Relaxed structures from a DFT study of the aqueous cleavage of the Si-N bond of Si(OH)3-NH2 (a cluster model of silicon nitride) by H2PO4⁻; 3 further explicit waters

They can include metastable forms and fragments. Learned potentials proposed many of the starting structures.

The reactants' complex (13 H, 1 N, 10 O, 1 P and 1 Si atoms, charge -1, singlet), relaxed in B3LYP-D4 in a continuum of water:
26
pbc="F F F"
O -1.08 1.034 0.97
Si -2.03 0.408 -0.115
O -2.22 -1.208 -0.1
O -3.546 1.011 -0.273
N -1.245 0.74 -1.762
O 0.161 -2.18 0.508
P 0.836 -1.869 1.839
O 0.093 -0.633 2.516
O 2.333 -1.375 1.556
O 0.923 -2.981 2.835
O 0.984 2.566 0.357
O 2.64 0.483 -0.297
O 0.925 -1.073 -1.792
H -0.355 0.039 1.879
H -1.379 -1.692 0.154
H -3.685 1.956 -0.106
H -1.879 0.555 -2.549
H -0.927 1.712 -1.86
H -0.409 0.123 -1.895
H 2.43 -0.64 0.873
H 0.182 2.026 0.62
H 1.258 3.027 1.164
H 2.129 0.015 -0.994
H 2.085 1.269 -0.061
H 1.081 -1.72 -2.496
H 0.694 -1.592 -0.971

The products' complex (13 H, 1 N, 10 O, 1 P and 1 Si atoms, charge -1, singlet), relaxed in B3LYP-D4 in a continuum of water:
26
pbc="F F F"
O -0.612 1.72 1.66
Si 0.553 1.447 0.563
O 1.794 0.547 1.148
O 1.148 2.921 0.178
N 2.971 -0.866 -1.154
O -0.956 -1.476 0.039
P -0.628 -0.725 -1.258
O -0.052 0.74 -0.787
O -1.854 -0.416 -2.096
O 0.507 -1.372 -2.041
O 0.988 -1.912 1.779
O -3.838 0.895 -0.875
O -2.655 0.027 1.498
H -2.087 -0.638 1.023
H 1.557 -0.36 1.497
H 1.94 2.973 -0.377
H 2.001 -1.107 -1.551
H 3.51 -0.318 -1.832
H 3.489 -1.721 -0.928
H -1.419 1.126 1.65
H 0.221 -1.837 1.136
H 0.583 -2.012 2.653
H -3.098 0.434 -1.366
H -3.693 1.84 -1.029
H 2.83 -0.31 -0.293
H -3.2 0.4 0.765

An intermediate (13 H, 1 N, 10 O, 1 P and 1 Si atoms, charge -1, singlet), relaxed in B3LYP-D4 in a continuum of water:
26
pbc="F F F"
O -0.188 -2.567 -0.328
Si 0.671 -1.18 -0.016
O 1.213 -0.248 -1.284
O 1.281 -0.918 1.525
N 2.294 -2.274 -0.295
O -2.919 0.351 -0.89
P -1.625 0.915 -0.361
O -0.756 1.643 -1.375
O -2.018 1.905 0.835
O -0.77 -0.202 0.329
O 1.219 3.212 -0.41
O -2.94 -2.32 -0.541
O 0.171 2.817 2.066
H -1.169 -2.469 -0.368
H 0.614 0.506 -1.492
H 0.718 -0.334 2.055
H 3.152 -1.728 -0.178
H 2.349 -3.059 0.36
H 2.321 -2.671 -1.238
H -1.224 2.256 1.336
H 0.504 2.65 -0.814
H 2.043 2.738 -0.597
H -2.999 -1.34 -0.703
H -3.25 -2.732 -1.361
H 0.69 2.971 1.234
H 0.616 2.08 2.511
